Relaxed structures: I-42d AgInS2(101) on I4/mmm PbF4(001)

2 cells of AgInS2(101) on 4 of PbF4(001), with [010] along [110]; the film is strained by +3.0% and −4.5% in the plane and +0.5% along its normal. The learned potential PET-MAD placed the film on the substrate, for up to three pairs of terminations. DFT then relaxed up to 6 Å on each side of the interface, with the rest of the substrate held and the rest of the film rigid, and the same atoms of each slab alone.

The interface (20 Ag, 80 F, 20 In, 20 Pb and 40 S atoms), relaxed in r2SCAN+rVV10:
180
Lattice="4.2807 4.2807 0 -8.5613 8.5613 0 0 0 60.48" pbc="T T F"
F -0.01 4.284 7.526
F 4.27 4.284 7.526
F -4.291 8.565 7.526
F -0.01 8.565 7.526
F -0.007 2.141 9.441
F -2.145 4.276 9.44
F 2.136 4.276 9.44
F -4.288 6.421 9.441
F -0.007 6.421 9.441
F -6.426 8.557 9.44
F -2.145 8.557 9.44
F -4.288 10.702 9.441
Pb -0.004 4.282 9.482
Pb 4.277 4.282 9.482
Pb -4.285 8.563 9.482
Pb -0.004 8.563 9.482
F 0.001 0.005 11.452
F -2.139 2.143 11.503
F 2.142 2.143 11.503
F -4.28 4.285 11.452
F 0.001 4.285 11.452
F -6.42 6.423 11.503
F -2.139 6.423 11.503
F -4.28 8.566 11.452
Pb -2.14 2.14 13.476
F 0 2.14 13.476
Pb 2.14 2.14 13.476
F -2.14 4.281 13.476
F 2.14 4.281 13.476
Pb -6.421 6.421 13.476
F -4.281 6.421 13.476
Pb -2.14 6.421 13.476
F 0 6.421 13.476
F -6.421 8.561 13.476
F -2.14 8.561 13.476
F -4.281 10.702 13.476
F 0 0 15.341
F -4.281 4.281 15.341
F 0 4.281 15.341
F -4.281 8.561 15.341
F -2.14 2.14 15.458
F 2.14 2.14 15.458
F -6.421 6.421 15.458
F -2.14 6.421 15.458
Pb 0 0 17.322
F 0 2.14 17.322
Pb -4.281 4.281 17.322
F -2.14 4.281 17.322
Pb 0 4.281 17.322
F 2.14 4.281 17.322
F -4.281 6.421 17.322
F 0 6.421 17.322
F -6.421 8.561 17.322
Pb -4.281 8.561 17.322
F -2.14 8.561 17.322
F -4.281 10.702 17.322
F -2.14 2.14 19.186
F 2.14 2.14 19.186
F -6.421 6.421 19.186
F -2.14 6.421 19.186
F 0 0 19.303
F -4.281 4.281 19.303
F 0 4.281 19.303
F -4.281 8.561 19.303
Pb -2.14 2.14 21.167
F 0 2.14 21.167
Pb 2.14 2.14 21.167
F -2.14 4.281 21.167
F 2.14 4.281 21.167
Pb -6.421 6.421 21.167
F -4.281 6.421 21.167
Pb -2.14 6.421 21.167
F 0 6.421 21.167
F -6.421 8.561 21.167
F -2.14 8.561 21.167
F -4.281 10.702 21.167
F -4.362 8.622 22.948
F 1.979 6.076 23.147
F -8.237 8.669 23.125
F 2.03 2.375 23.158
F -2.187 6.487 23.209
F -2.167 10.639 23.178
F 0.171 8.307 23.383
F -1.12 4.133 23.707
Pb -3.172 8.552 24.697
Pb -2.85 4.595 24.858
Pb 0.896 4.739 24.959
Pb -7.622 8.512 25.021
F -3.931 6.35 25.139
F -5.62 8.698 25.415
F 0.952 2.015 25.645
F -2.475 2.666 25.627
F 3.188 4.215 25.577
F -3.324 10.83 25.587
F -1.339 5.53 25.933
F -0.181 8.45 26.293
F 0.416 3.875 27.228
F -7.685 8.679 27.336
F -2.633 8.313 27.486
In 1.309 2.174 27.812
S -4.902 10.201 28.084
In -0.808 8.664 28.267
S 1.068 6.692 28.431
F -3.007 5.186 28.482
S -5.497 6.778 29.059
In -3.52 11.835 29.314
S 0.665 5.143 29.614
Ag -4.245 8.63 29.94
S 0.405 1.344 30.049
In -1.792 5.487 30.095
S -1.907 7.859 30.513
Ag 2.542 5.604 31.293
S -4.248 10.553 31.519
S -2.277 3.803 31.787
Ag -6.679 10.201 32.078
Ag -0.434 8.565 32.421
S -4.778 6.725 32.921
S 1.644 4.12 33.05
In -0.743 4.52 33.568
In -2.884 10.941 33.568
S -1.013 6.877 34.236
S -7.434 9.018 34.236
In 3.048 5.012 34.896
In -3.373 7.153 34.896
S -1.424 3.115 35.482
S -3.564 9.537 35.482
Ag 0.412 7.593 36.202
Ag -6.009 9.733 36.202
S 2.442 3.634 36.851
S -3.979 5.775 36.851
Ag -0.024 3.728 37.502
Ag -2.164 10.149 37.502
S -0.2 6.179 38.212
S -6.621 8.319 38.212
In 3.837 4.221 38.801
In -2.584 6.361 38.801
S -0.714 2.297 39.47
S -2.854 8.719 39.47
In 1.207 6.853 40.129
In -5.214 8.994 40.129
S -3.265 4.957 40.715
S -5.405 11.378 40.715
Ag 0.711 3.013 41.435
Ag -1.429 9.434 41.435
S 0.601 5.475 42.085
S -5.82 7.616 42.085
Ag -1.865 5.569 42.735
Ag -4.005 11.99 42.735
S 0.1 1.599 43.445
S -2.041 8.02 43.445
In 1.996 6.062 44.035
In -4.425 8.203 44.035
S -2.555 4.139 44.703
S -4.695 10.56 44.703
In 1.506 2.273 45.363
In -0.634 8.694 45.363
S 1.315 4.657 45.949
S -5.106 6.798 45.949
Ag -1.13 4.854 46.669
Ag -3.27 11.275 46.669
S -1.24 7.316 47.318
S -7.662 9.457 47.318
Ag 2.715 5.27 47.969
Ag -3.706 7.41 47.969
S -1.74 3.458 48.694
S -3.88 9.879 48.694
In 0.156 7.948 49.24
In -6.265 10.089 49.24
S 1.929 3.873 49.945
S -4.492 6.014 49.945
In -0.427 4.099 50.725
In -2.567 10.52 50.725
S -0.763 6.556 51.09
S -7.184 8.696 51.09
Ag 3.267 5.222 51.516
Ag -3.154 7.362 51.516
Ag 1.238 7.05 52.244
Ag -5.183 9.191 52.244
S -0.79 3.017 52.87
S -2.931 9.438 52.87

The strained slab of I-42d AgInS2(101) alone (20 Ag, 20 In and 40 S atoms), relaxed in r2SCAN+rVV10:
80
Lattice="4.2807 4.2807 0 -8.5613 8.5613 0 0 0 38.4" pbc="T T F"
S -2.851 4.276 6.686
S -4.993 10.702 6.687
S 0.96 5.018 7.672
S -5.466 7.163 7.67
In 1.585 2.696 7.863
In -4.834 4.843 7.858
In -1.365 5.156 8.394
In -3.51 11.574 8.4
S 0.292 1.088 9.13
S -1.847 7.512 9.121
Ag 2.035 5.696 9.855
Ag -4.378 7.817 9.853
S -2.05 3.88 10.442
S -4.187 10.289 10.445
Ag -0.259 8.156 10.983
Ag -6.675 10.305 10.985
S 1.669 4.201 11.852
S -4.752 6.337 11.855
In -0.719 4.488 12.412
In -2.86 10.909 12.412
S -0.989 6.846 13.08
S -7.41 8.986 13.08
In 3.072 4.98 13.74
In -3.349 7.121 13.74
S -1.4 3.084 14.326
S -3.541 9.505 14.326
Ag 0.435 7.561 15.046
Ag -5.986 9.701 15.046
S 2.466 3.602 15.695
S -3.956 5.743 15.695
Ag 0 3.696 16.346
Ag -2.141 10.117 16.346
S -0.176 6.147 17.056
S -6.597 8.288 17.056
In 3.861 4.189 17.645
In -2.56 6.33 17.645
S -0.69 2.266 18.314
S -2.83 8.687 18.314
In 1.23 6.822 18.973
In -5.191 8.962 18.973
S -3.241 4.925 19.559
S -5.382 11.346 19.559
Ag 0.735 2.981 20.279
Ag -1.406 9.402 20.279
S 0.624 5.444 20.929
S -5.797 7.584 20.929
Ag -1.841 5.537 21.579
Ag -3.982 11.959 21.579
S 0.123 1.567 22.29
S -2.017 7.988 22.29
In 2.019 6.03 22.879
In -4.402 8.171 22.879
S -2.531 4.107 23.547
S -4.671 10.528 23.547
In 1.53 2.242 24.207
In -0.611 8.663 24.207
S 1.339 4.625 24.793
S -5.082 6.766 24.793
Ag -1.106 4.822 25.512
Ag -3.247 11.243 25.512
S -1.217 7.285 26.162
S -7.638 9.425 26.162
Ag 2.739 5.238 26.813
Ag -3.682 7.379 26.813
S -1.716 3.426 27.538
S -3.856 9.847 27.538
In 0.18 7.916 28.084
In -6.241 10.057 28.084
S 1.953 3.841 28.789
S -4.468 5.982 28.789
In -0.403 4.067 29.569
In -2.544 10.488 29.569
S -0.739 6.524 29.934
S -7.16 8.665 29.934
Ag 3.291 5.19 30.36
Ag -3.13 7.33 30.36
Ag 1.262 7.019 31.088
Ag -5.159 9.159 31.088
S -0.767 2.985 31.714
S -2.907 9.406 31.714

The interface (20 Ag, 80 F, 20 In, 20 Pb and 40 S atoms), relaxed in r2SCAN+rVV10:
180
Lattice="4.2807 4.2807 0 -8.5613 8.5613 0 0 0 60.48" pbc="T T F"
F -0.01 4.284 7.529
F 4.27 4.284 7.529
F -4.291 8.565 7.529
F -0.01 8.565 7.529
F -0.007 2.141 9.444
F -2.145 4.276 9.444
F 2.136 4.276 9.444
F -4.288 6.421 9.444
F -0.007 6.421 9.444
F -6.426 8.557 9.444
F -2.145 8.557 9.444
F -4.288 10.702 9.444
Pb -0.004 4.282 9.485
Pb 4.277 4.282 9.485
Pb -4.285 8.563 9.485
Pb -0.004 8.563 9.485
F 0.001 0.005 11.455
F -2.139 2.143 11.507
F 2.142 2.143 11.507
F -4.28 4.285 11.455
F 0.001 4.285 11.455
F -6.42 6.423 11.507
F -2.139 6.423 11.507
F -4.28 8.566 11.455
Pb -2.14 2.14 13.48
F 0 2.14 13.48
Pb 2.14 2.14 13.48
F -2.14 4.281 13.48
F 2.14 4.281 13.48
Pb -6.421 6.421 13.48
F -4.281 6.421 13.48
Pb -2.14 6.421 13.48
F 0 6.421 13.48
F -6.421 8.561 13.48
F -2.14 8.561 13.48
F -4.281 10.702 13.48
F 0 0 15.344
F -4.281 4.281 15.344
F 0 4.281 15.344
F -4.281 8.561 15.344
F -2.14 2.14 15.461
F 2.14 2.14 15.461
F -6.421 6.421 15.461
F -2.14 6.421 15.461
Pb 0 0 17.325
F 0 2.14 17.325
Pb -4.281 4.281 17.325
F -2.14 4.281 17.325
Pb 0 4.281 17.325
F 2.14 4.281 17.325
F -4.281 6.421 17.325
F 0 6.421 17.325
F -6.421 8.561 17.325
Pb -4.281 8.561 17.325
F -2.14 8.561 17.325
F -4.281 10.702 17.325
F -2.14 2.14 19.189
F 2.14 2.14 19.189
F -6.421 6.421 19.189
F -2.14 6.421 19.189
F 0 0 19.306
F -4.281 4.281 19.306
F 0 4.281 19.306
F -4.281 8.561 19.306
Pb -2.14 2.14 21.171
F 0 2.14 21.171
Pb 2.14 2.14 21.171
F -2.14 4.281 21.171
F 2.14 4.281 21.171
Pb -6.421 6.421 21.171
F -4.281 6.421 21.171
Pb -2.14 6.421 21.171
F 0 6.421 21.171
F -6.421 8.561 21.171
F -2.14 8.561 21.171
F -4.281 10.702 21.171
F -0.158 8.468 22.759
F -8.432 8.574 22.915
F 2.117 2.122 23.148
F -0.031 4.443 23.106
F -4.21 8.787 23.117
F -2.122 2.14 23.156
F -2.273 6.322 23.171
F -6.391 6.494 23.157
Pb -4.046 4.506 24.801
Pb 0.177 0.212 24.879
F 2.36 4.133 24.875
F -0.019 2.313 24.957
Pb 0.278 4.441 25.077
Pb -4.156 8.794 25.106
F -6.327 8.983 25.249
F -4.025 10.944 25.228
F -4.45 6.775 25.292
F 0.511 6.444 25.46
F -2.114 8.632 25.53
F -1.695 4.37 25.769
F -0.111 0.421 26.874
F 0.73 4.034 27.077
F -4.402 8.938 27.133
F -4.428 4.987 27.523
Ag -1.37 3.812 28.15
S -1.129 6.425 28.071
S -2.684 11.15 28.132
Ag -1.987 8.762 28.295
Ag -4.933 11.949 28.843
Ag -3.066 5.644 29.326
S -1.527 1.667 29.393
S -3.565 8.1 29.931
In -6.066 8.288 29.856
In 0.362 6.277 30.023
S -6.35 10.667 30.506
S -4.072 4.249 31.085
In -0.129 2.378 31.329
In -2.115 9.104 31.665
S -0.137 4.773 31.944
S -6.752 7.19 32.054
Ag -5.037 11.438 32.589
Ag -2.439 5.117 32.869
S -0.703 1.123 33.404
S -2.843 7.544 33.404
Ag 1.112 5.498 34.055
Ag -5.309 7.638 34.055
S -3.345 3.668 34.765
S -5.485 10.089 34.765
In 0.692 1.71 35.354
In -1.448 8.131 35.354
S 0.422 4.067 36.023
S -5.999 6.207 36.023
In -1.938 4.342 36.682
In -4.078 10.763 36.682
S 0.011 0.305 37.268
S -2.129 6.726 37.268
Ag 1.847 4.783 37.988
Ag -4.574 6.923 37.988
S -2.544 2.964 38.638
S -4.684 9.385 38.638
Ag -0.729 7.339 39.288
Ag -7.15 9.479 39.288
S 1.235 3.369 39.998
S -5.186 5.509 39.998
In -1.149 3.551 40.588
In -3.289 9.972 40.588
S -1.419 5.908 41.256
S -7.84 8.049 41.256
In 2.642 4.043 41.916
In -3.779 6.183 41.916
S -1.83 2.146 42.502
S -3.97 8.567 42.502
Ag 0.006 6.624 43.221
Ag -6.415 8.764 43.221
S 2.036 2.665 43.871
S -4.385 4.805 43.871
Ag -0.43 2.759 44.522
Ag -2.57 9.18 44.522
S -0.606 5.21 45.232
S -7.027 7.35 45.232
In -2.99 5.392 45.821
In -5.131 11.813 45.821
S -1.119 1.328 46.489
S -3.26 7.749 46.489
In 0.801 5.884 47.149
In -5.62 8.024 47.149
S -3.671 3.987 47.735
S -5.811 10.408 47.735
Ag 0.281 2.058 48.528
Ag -1.859 8.479 48.528
S 0.212 4.543 49.116
S -6.209 6.684 49.116
Ag -2.244 4.398 49.782
Ag -4.385 10.819 49.782
S -0.425 0.504 50.416
S -2.566 6.925 50.416
In 1.498 5.239 51.152
In -4.923 7.379 51.152
In 1.177 1.771 51.714
In -0.963 8.192 51.714
S -2.928 3.268 51.925
S -5.068 9.689 51.925
S 0.633 3.763 52.877
S -5.788 5.903 52.877

The strained slab of I-42d AgInS2(101) alone (20 Ag, 20 In and 40 S atoms), relaxed in r2SCAN+rVV10:
80
Lattice="4.2807 4.2807 0 -8.5613 8.5613 0 0 0 38.4" pbc="T T F"
S -0.793 5.877 6.686
S -7.212 8.016 6.685
Ag -1.036 3.62 7.3
Ag -3.174 10.041 7.3
Ag -2.862 5.637 8.05
Ag -5.002 12.059 8.049
S -1.524 1.618 8.46
S -3.663 8.038 8.46
In 0.299 6.231 8.827
In -6.121 8.371 8.827
S -4.211 4.303 9.62
S -6.351 10.724 9.618
In -0.137 2.534 10.316
In -2.277 8.956 10.316
S -0.341 4.919 10.858
S -6.763 7.06 10.858
Ag -2.81 5.1 11.582
Ag -4.952 11.521 11.581
S -0.775 1.145 12.242
S -2.916 7.566 12.242
Ag 1.039 5.52 12.893
Ag -5.381 7.66 12.893
S -3.417 3.69 13.603
S -5.557 10.111 13.603
In 0.619 1.732 14.192
In -1.521 8.153 14.192
S 0.35 4.089 14.861
S -6.071 6.229 14.861
In -2.01 4.364 15.52
In -4.151 10.785 15.52
S -0.061 0.327 16.106
S -2.202 6.748 16.106
Ag 1.774 4.805 16.826
Ag -4.647 6.945 16.826
S -2.617 2.986 17.475
S -4.757 9.407 17.475
Ag -0.802 7.361 18.126
Ag -7.223 9.501 18.126
S 1.163 3.391 18.836
S -5.258 5.531 18.836
In -1.222 3.573 19.425
In -3.362 9.994 19.425
S -1.491 5.93 20.094
S -7.912 8.07 20.094
In 2.569 4.065 20.753
In -3.852 6.205 20.753
S -1.902 2.168 21.34
S -4.043 8.589 21.34
Ag -0.067 6.646 22.059
Ag -6.488 8.786 22.059
S 1.963 2.687 22.709
S -4.458 4.827 22.709
Ag -0.502 2.781 23.36
Ag -2.643 9.202 23.36
S -0.678 5.232 24.07
S -7.099 7.372 24.07
In -3.063 5.414 24.659
In -5.203 11.835 24.659
S -1.192 1.35 25.327
S -3.332 7.771 25.327
In 0.728 5.906 25.987
In -5.693 8.046 25.987
S -3.743 4.009 26.573
S -5.884 10.43 26.573
Ag 0.209 2.08 27.365
Ag -1.931 8.501 27.365
S 0.14 4.565 27.954
S -6.282 6.706 27.954
Ag -2.317 4.42 28.62
Ag -4.457 10.841 28.62
S -0.498 0.526 29.254
S -2.638 6.947 29.254
In 1.425 5.261 29.989
In -4.996 7.401 29.989
In 1.105 1.793 30.551
In -1.035 8.214 30.551
S -3 3.29 30.762
S -5.141 9.711 30.762
S 0.561 3.785 31.715
S -5.86 5.925 31.715
